Relaxed structures: Si0.96875Sn0.03125/Si0.8125Ge0.1875 on Ge(110)

Each layer is strained to the substrate's lattice, and an alloy is one quasirandom cell.

A superlattice of the two layers (Ge12Si114Sn2), relaxed in r2SCAN:
128
Lattice="7.9903 0 0 0 11.3 0 0 0 30.502" pbc="T T T"
Si 3.997 5.653 0.938
Si 2.005 4.284 0.991
Si 5.984 4.264 0.962
Si 7.987 5.636 0.969
Si 2.005 9.879 0.973
Si 5.986 9.872 0.973
Si 7.986 11.234 0.976
Si 4 11.27 0.967
Si 0 1.423 2.821
Si 1.988 2.792 2.84
Si 6.002 2.791 2.833
Si 3.997 7.072 2.832
Si 3.995 1.42 2.857
Si 7.988 7.079 2.865
Si 1.998 8.456 2.879
Si 5.992 8.455 2.882
Si 3.994 5.52 4.616
Si 0 0.035 4.733
Si 1.978 4.213 4.739
Si 6.012 4.214 4.732
Si 1.972 9.941 4.745
Si 6.018 9.943 4.746
Si 0 5.635 4.757
Si 3.994 11.294 4.765
Sn 3.995 7.091 6.634
Si 0 1.432 6.666
Si 3.995 1.428 6.667
Si 1.997 2.811 6.668
Si 5.992 2.811 6.663
Si -0.001 7.086 6.662
Si 1.878 8.564 6.661
Si 6.112 8.564 6.662
Si -0.001 0.015 8.589
Si 1.982 4.228 8.586
Si 6.007 4.227 8.584
Si -0.001 5.642 8.57
Si 1.976 9.929 8.585
Si 6.013 9.929 8.588
Si 3.995 11.289 8.566
Si 3.995 5.542 8.663
Si -0.001 1.437 10.472
Si 3.995 1.425 10.467
Si 1.979 2.79 10.472
Si 6.01 2.791 10.471
Si 0 7.077 10.471
Si 3.995 7.06 10.472
Si 1.996 8.457 10.465
Si 5.994 8.457 10.47
Si 3.994 5.544 12.285
Si 1.977 9.93 12.343
Si 0 0.014 12.352
Si 1.983 4.226 12.36
Si 6.007 4.228 12.359
Si 0 5.642 12.373
Si 6.013 9.93 12.35
Si 3.995 11.289 12.366
Si 3.997 1.426 14.267
Si 7.989 1.431 14.276
Si 1.997 2.808 14.279
Si 5.993 2.807 14.275
Sn 3.994 7.096 14.315
Si 7.989 7.091 14.277
Si 1.876 8.567 14.268
Si 6.113 8.566 14.276
Si 7.987 0.043 16.217
Si 1.973 4.221 16.2
Si 6.018 4.214 16.2
Si 7.986 5.635 16.176
Si 6.021 9.936 16.197
Si 1.969 9.958 16.169
Si 3.998 11.282 16.156
Si 4 5.51 16.324
Si 0 1.444 18.129
Ge 3.995 1.444 18.094
Si 1.96 2.833 18.114
Si 6.03 2.831 18.122
Si 4.025 7.035 18.121
Si 7.962 7.044 18.087
Ge 2.001 8.432 18.052
Si 5.992 8.433 18.052
Si 4.005 0.004 20.029
Si 2.001 4.292 19.989
Si 5.989 4.264 20.024
Si 7.983 5.647 20.017
Si 4.003 5.656 20.041
Ge 2.002 9.903 20.031
Ge 5.989 9.871 20.001
Si 7.982 11.289 19.991
Si 4.027 1.415 21.926
Ge 7.959 1.416 21.926
Ge 2.025 2.835 21.92
Si 5.968 2.834 21.925
Si 0 7.066 21.931
Si 5.995 8.432 21.949
Si 3.995 7.065 21.954
Si 1.995 8.436 21.95
Si 5.993 4.252 23.829
Si 4.002 5.626 23.844
Si 7.983 5.629 23.826
Si 1.997 9.907 23.808
Si 5.994 9.88 23.834
Si 4.003 11.263 23.808
Si 1.997 4.278 23.854
Si 7.984 11.263 23.855
Si 0 1.434 25.729
Ge 3.995 1.438 25.734
Si 1.97 2.838 25.734
Si 6.02 2.834 25.734
Si 4.026 7.047 25.731
Si 7.96 7.045 25.732
Ge 2.002 8.432 25.72
Si 5.99 8.432 25.715
Si 7.982 0.011 27.623
Si 5.994 4.25 27.649
Si 1.996 4.279 27.62
Si 4.003 5.635 27.631
Ge 5.995 9.886 27.647
Si 4.005 0.009 27.679
Si 7.982 5.64 27.652
Ge 1.997 9.917 27.685
Si 3.995 7.061 29.536
Si 4.025 1.418 29.577
Ge 7.96 1.418 29.568
Ge 2.025 2.838 29.561
Si 5.967 2.839 29.565
Si 0 7.061 29.566
Si 1.997 8.432 29.591
Si 5.993 8.431 29.583
